Relaxed structures from a DFT study of the etch step *CuBr + *Br → CuBr2(g) (the Cu is an adatom, and takes Br from the terrace) on Cu(100) with 1.0 Br per nm² on its terrace

They can include metastable forms and reference structures, such as a clean host or a free molecule. Learned potentials proposed many of the starting structures, and made any amorphous part.

A slab (2 Br and 65 Cu atoms), relaxed in r2SCAN+rVV10 with the first 32 atoms held:
67
Lattice="10.07 0 0 0 10.07 0 0 0 20" pbc="T T F"
Cu 1.259 1.259 6
Cu 3.776 1.259 6
Cu 6.294 1.259 6
Cu 8.811 1.259 6
Cu 1.259 3.776 6
Cu 3.776 3.776 6
Cu 6.294 3.776 6
Cu 8.811 3.776 6
Cu 1.259 6.294 6
Cu 3.776 6.294 6
Cu 6.294 6.294 6
Cu 8.811 6.294 6
Cu 1.259 8.811 6
Cu 3.776 8.811 6
Cu 6.294 8.811 6
Cu 8.811 8.811 6
Cu 0 0 7.78
Cu 2.518 0 7.78
Cu 5.035 0 7.78
Cu 7.552 0 7.78
Cu 0 2.518 7.78
Cu 2.518 2.518 7.78
Cu 5.035 2.518 7.78
Cu 7.552 2.518 7.78
Cu 0 5.035 7.78
Cu 2.518 5.035 7.78
Cu 5.035 5.035 7.78
Cu 7.552 5.035 7.78
Cu 0 7.552 7.78
Cu 2.518 7.552 7.78
Cu 5.035 7.552 7.78
Cu 7.552 7.552 7.78
Cu 1.258 3.774 9.545
Cu 1.268 1.242 9.58
Cu 3.79 1.26 9.6
Cu 6.277 1.253 9.607
Cu 8.792 1.271 9.58
Cu 3.79 3.772 9.562
Cu 6.306 3.763 9.562
Cu 8.81 3.761 9.576
Cu 1.273 6.316 9.578
Cu 3.78 6.316 9.58
Cu 6.285 6.298 9.586
Cu 8.819 6.294 9.554
Cu 1.271 8.814 9.59
Cu 3.779 8.812 9.575
Cu 6.278 8.809 9.577
Cu 8.8 8.799 9.567
Cu 10.035 0 11.298
Cu 0.017 2.517 11.299
Cu 2.505 2.551 11.289
Cu 0.037 5.035 11.294
Cu 2.509 5.026 11.285
Cu 4.978 5.032 11.294
Cu 7.643 5.028 11.277
Cu 10.048 7.55 11.305
Cu 7.558 10.045 11.303
Cu 5.059 0.013 11.366
Cu 2.468 0.054 11.367
Cu 5.008 2.522 11.376
Cu 7.577 2.486 11.388
Cu 2.489 7.524 11.368
Cu 5.071 7.536 11.409
Cu 7.564 7.55 11.361
Cu 6.36 6.114 12.911
Br 3.672 8.895 13.2
Br 6.282 3.523 13.403

A slab (2 Br and 65 Cu atoms), relaxed in r2SCAN+rVV10 with the first 32 atoms held:
67
Lattice="10.07 0 0 0 10.07 0 0 0 20" pbc="T T F"
Cu 1.259 1.259 6
Cu 3.776 1.259 6
Cu 6.294 1.259 6
Cu 8.811 1.259 6
Cu 1.259 3.776 6
Cu 3.776 3.776 6
Cu 6.294 3.776 6
Cu 8.811 3.776 6
Cu 1.259 6.294 6
Cu 3.776 6.294 6
Cu 6.294 6.294 6
Cu 8.811 6.294 6
Cu 1.259 8.811 6
Cu 3.776 8.811 6
Cu 6.294 8.811 6
Cu 8.811 8.811 6
Cu 0 0 7.78
Cu 2.518 0 7.78
Cu 5.035 0 7.78
Cu 7.552 0 7.78
Cu 0 2.518 7.78
Cu 2.518 2.518 7.78
Cu 5.035 2.518 7.78
Cu 7.552 2.518 7.78
Cu 0 5.035 7.78
Cu 2.518 5.035 7.78
Cu 5.035 5.035 7.78
Cu 7.552 5.035 7.78
Cu 0 7.552 7.78
Cu 2.518 7.552 7.78
Cu 5.035 7.552 7.78
Cu 7.552 7.552 7.78
Cu 1.258 1.259 9.561
Cu 3.776 1.26 9.575
Cu 6.294 1.254 9.552
Cu 8.808 1.262 9.562
Cu 1.247 3.791 9.587
Cu 3.787 3.78 9.577
Cu 6.293 3.799 9.607
Cu 8.809 3.784 9.572
Cu 1.249 6.298 9.581
Cu 3.787 6.284 9.571
Cu 6.299 6.284 9.598
Cu 8.808 6.293 9.565
Cu 1.244 8.804 9.585
Cu 3.779 8.813 9.559
Cu 6.311 8.795 9.588
Cu 8.814 8.804 9.581
Cu 7.549 0.014 11.306
Cu 10.066 0.03 11.3
Cu 2.506 2.512 11.294
Cu 5.028 2.457 11.307
Cu 7.567 2.484 11.335
Cu 10.067 2.513 11.304
Cu 2.503 5.037 11.308
Cu 2.537 7.559 11.286
Cu 5.022 7.58 11.308
Cu 2.517 10.066 11.303
Cu 5.038 10.052 11.308
Cu 0.03 5.01 11.363
Cu 7.572 5.003 11.362
Cu 4.984 5.074 11.401
Cu 0.044 7.597 11.365
Cu 7.529 7.586 11.358
Cu 6.272 3.679 12.934
Br 8.845 6.383 13.179
Br 4.805 5.229 13.892

A slab (2 Br and 65 Cu atoms), relaxed in r2SCAN+rVV10 with the first 32 atoms held:
67
Lattice="10.07 0 0 0 10.07 0 0 0 20" pbc="T T F"
Cu 1.259 1.259 6
Cu 3.776 1.259 6
Cu 6.294 1.259 6
Cu 8.811 1.259 6
Cu 1.259 3.776 6
Cu 3.776 3.776 6
Cu 6.294 3.776 6
Cu 8.811 3.776 6
Cu 1.259 6.294 6
Cu 3.776 6.294 6
Cu 6.294 6.294 6
Cu 8.811 6.294 6
Cu 1.259 8.811 6
Cu 3.776 8.811 6
Cu 6.294 8.811 6
Cu 8.811 8.811 6
Cu 0 0 7.78
Cu 2.518 0 7.78
Cu 5.035 0 7.78
Cu 7.552 0 7.78
Cu 0 2.518 7.78
Cu 2.518 2.518 7.78
Cu 5.035 2.518 7.78
Cu 7.552 2.518 7.78
Cu 0 5.035 7.78
Cu 2.518 5.035 7.78
Cu 5.035 5.035 7.78
Cu 7.552 5.035 7.78
Cu 0 7.552 7.78
Cu 2.518 7.552 7.78
Cu 5.035 7.552 7.78
Cu 7.552 7.552 7.78
Cu 6.295 8.81 9.549
Cu 1.255 1.265 9.571
Cu 3.761 1.262 9.586
Cu 6.297 1.268 9.564
Cu 8.805 1.272 9.605
Cu 1.26 3.766 9.578
Cu 3.771 3.757 9.594
Cu 6.303 3.776 9.567
Cu 8.815 3.75 9.609
Cu 1.271 6.282 9.571
Cu 3.773 6.297 9.55
Cu 6.303 6.296 9.566
Cu 8.82 6.291 9.558
Cu 1.256 8.819 9.587
Cu 3.751 8.82 9.579
Cu 8.827 8.824 9.584
Cu 5.038 2.452 11.322
Cu 0.015 5.04 11.304
Cu 5.058 5.11 11.272
Cu 7.583 5.066 11.304
Cu 0 7.522 11.299
Cu 2.518 7.534 11.308
Cu 5.034 7.569 11.299
Cu 7.553 7.562 11.3
Cu 5.042 10.032 11.282
Cu 7.528 10.055 11.289
Cu 7.54 2.526 11.404
Cu 10.04 2.542 11.373
Cu 2.512 2.554 11.396
Cu 2.527 5.047 11.363
Cu 2.544 10.045 11.361
Cu 10.027 10.026 11.367
Cu 3.939 3.852 12.919
Br 1.208 1.179 13.2
Br 6.093 2.888 13.61

A molecule (2 Br and 1 Cu atoms, net moment 1 μB), relaxed in r2SCAN+rVV10:
3
pbc="F F F"
Cu 0.002 -0.001 0.003
Br 1.332 1.709 -0.113
Br -1.333 -1.707 0.11

A slab (2 Br and 65 Cu atoms), relaxed in r2SCAN+rVV10 with the first 32 atoms held:
67
Lattice="10.07 0 0 0 10.07 0 0 0 20" pbc="T T F"
Cu 1.259 1.259 6
Cu 3.776 1.259 6
Cu 6.294 1.259 6
Cu 8.811 1.259 6
Cu 1.259 3.776 6
Cu 3.776 3.776 6
Cu 6.294 3.776 6
Cu 8.811 3.776 6
Cu 1.259 6.294 6
Cu 3.776 6.294 6
Cu 6.294 6.294 6
Cu 8.811 6.294 6
Cu 1.259 8.811 6
Cu 3.776 8.811 6
Cu 6.294 8.811 6
Cu 8.811 8.811 6
Cu 0 0 7.78
Cu 2.518 0 7.78
Cu 5.035 0 7.78
Cu 7.552 0 7.78
Cu 0 2.518 7.78
Cu 2.518 2.518 7.78
Cu 5.035 2.518 7.78
Cu 7.552 2.518 7.78
Cu 0 5.035 7.78
Cu 2.518 5.035 7.78
Cu 5.035 5.035 7.78
Cu 7.552 5.035 7.78
Cu 0 7.552 7.78
Cu 2.518 7.552 7.78
Cu 5.035 7.552 7.78
Cu 7.552 7.552 7.78
Cu 1.272 1.26 9.591
Cu 3.777 1.257 9.599
Cu 6.28 1.26 9.594
Cu 8.811 1.259 9.567
Cu 1.265 3.772 9.574
Cu 3.777 3.771 9.565
Cu 6.289 3.77 9.574
Cu 8.812 3.773 9.569
Cu 1.27 6.295 9.584
Cu 3.776 6.293 9.598
Cu 6.284 6.295 9.583
Cu 8.812 6.294 9.556
Cu 1.264 8.817 9.575
Cu 3.775 8.814 9.566
Cu 6.287 8.818 9.575
Cu 8.81 8.815 9.568
Cu 2.503 0.014 11.348
Cu 5.047 0.013 11.349
Cu 10.064 -0.001 11.307
Cu 2.503 2.501 11.348
Cu 7.559 2.52 11.306
Cu 10.065 2.518 11.305
Cu 2.468 5.02 11.331
Cu 5.09 5.024 11.328
Cu 7.573 5.038 11.299
Cu 10.055 5.038 11.299
Cu 2.464 7.562 11.333
Cu 5.086 7.563 11.332
Cu 7.568 7.553 11.3
Cu 10.05 7.552 11.3
Cu 7.559 10.069 11.306
Cu 5.047 2.504 11.351
Cu 3.779 6.289 12.981
Br 3.777 3.962 13.526
Br 3.771 8.616 13.527

A slab (2 Br and 65 Cu atoms), relaxed in r2SCAN+rVV10 with the first 32 atoms held:
67
Lattice="10.07 0 0 0 10.07 0 0 0 20" pbc="T T F"
Cu 1.259 1.259 6
Cu 3.776 1.259 6
Cu 6.294 1.259 6
Cu 8.811 1.259 6
Cu 1.259 3.776 6
Cu 3.776 3.776 6
Cu 6.294 3.776 6
Cu 8.811 3.776 6
Cu 1.259 6.294 6
Cu 3.776 6.294 6
Cu 6.294 6.294 6
Cu 8.811 6.294 6
Cu 1.259 8.811 6
Cu 3.776 8.811 6
Cu 6.294 8.811 6
Cu 8.811 8.811 6
Cu 0 0 7.78
Cu 2.518 0 7.78
Cu 5.035 0 7.78
Cu 7.552 0 7.78
Cu 0 2.518 7.78
Cu 2.518 2.518 7.78
Cu 5.035 2.518 7.78
Cu 7.552 2.518 7.78
Cu 0 5.035 7.78
Cu 2.518 5.035 7.78
Cu 5.035 5.035 7.78
Cu 7.552 5.035 7.78
Cu 0 7.552 7.78
Cu 2.518 7.552 7.78
Cu 5.035 7.552 7.78
Cu 7.552 7.552 7.78
Cu 1.269 1.27 9.594
Cu 3.773 1.271 9.587
Cu 6.288 1.26 9.573
Cu 8.804 1.257 9.571
Cu 1.275 3.768 9.583
Cu 3.769 3.764 9.56
Cu 6.297 3.78 9.588
Cu 8.809 3.78 9.57
Cu 1.269 6.282 9.579
Cu 3.767 6.296 9.561
Cu 6.308 6.303 9.57
Cu 8.806 6.298 9.582
Cu 1.25 8.815 9.564
Cu 3.774 8.818 9.557
Cu 6.309 8.8 9.585
Cu 8.795 8.796 9.605
Cu 5.003 5.091 11.246
Cu 7.548 0.007 11.32
Cu 10.068 0.005 11.309
Cu 5.056 2.468 11.346
Cu 10.047 2.519 11.304
Cu 0.036 5.029 11.292
Cu 7.625 5.014 11.347
Cu 0.02 7.552 11.305
Cu 2.514 7.56 11.298
Cu 4.999 7.584 11.298
Cu 2.52 10.049 11.305
Cu 5.036 10.053 11.301
Cu 2.489 2.49 11.377
Cu 7.553 2.499 11.353
Cu 2.509 5.061 11.371
Cu 7.542 7.564 11.408
Cu 6.21 3.883 12.916
Br 3.637 3.679 13.369
Br 7.074 6.134 13.563

A slab (2 Br and 65 Cu atoms), relaxed in r2SCAN+rVV10 with the first 32 atoms held:
67
Lattice="10.07 0 0 0 10.07 0 0 0 20" pbc="T T F"
Cu 1.259 1.259 6
Cu 3.776 1.259 6
Cu 6.294 1.259 6
Cu 8.811 1.259 6
Cu 1.259 3.776 6
Cu 3.776 3.776 6
Cu 6.294 3.776 6
Cu 8.811 3.776 6
Cu 1.259 6.294 6
Cu 3.776 6.294 6
Cu 6.294 6.294 6
Cu 8.811 6.294 6
Cu 1.259 8.811 6
Cu 3.776 8.811 6
Cu 6.294 8.811 6
Cu 8.811 8.811 6
Cu 0 0 7.78
Cu 2.518 0 7.78
Cu 5.035 0 7.78
Cu 7.552 0 7.78
Cu 0 2.518 7.78
Cu 2.518 2.518 7.78
Cu 5.035 2.518 7.78
Cu 7.552 2.518 7.78
Cu 0 5.035 7.78
Cu 2.518 5.035 7.78
Cu 5.035 5.035 7.78
Cu 7.552 5.035 7.78
Cu 0 7.552 7.78
Cu 2.518 7.552 7.78
Cu 5.035 7.552 7.78
Cu 7.552 7.552 7.78
Cu 1.254 1.258 9.57
Cu 3.775 1.26 9.557
Cu 6.297 1.259 9.568
Cu 8.811 1.259 9.566
Cu 1.254 3.782 9.578
Cu 3.773 3.786 9.582
Cu 6.302 3.781 9.574
Cu 8.809 3.79 9.593
Cu 1.256 6.292 9.57
Cu 3.775 6.294 9.593
Cu 6.303 6.294 9.565
Cu 8.81 6.293 9.602
Cu 1.255 8.804 9.577
Cu 3.774 8.804 9.58
Cu 6.302 8.806 9.574
Cu 8.809 8.799 9.591
Cu -0.001 0.005 11.307
Cu 2.519 0.016 11.302
Cu 5.033 0.017 11.299
Cu 7.551 0.006 11.307
Cu 2.518 2.5 11.301
Cu 5.033 2.501 11.298
Cu 7.551 2.509 11.307
Cu 10.069 2.512 11.307
Cu 2.512 4.988 11.341
Cu 5.048 4.984 11.314
Cu 10.059 5.022 11.344
Cu 2.511 7.599 11.339
Cu 5.045 7.605 11.311
Cu 10.059 7.566 11.34
Cu 7.567 5.019 11.361
Cu 7.57 7.566 11.357
Cu 3.837 6.298 12.982
Br 1.528 6.275 13.549
Br 6.183 6.281 13.5
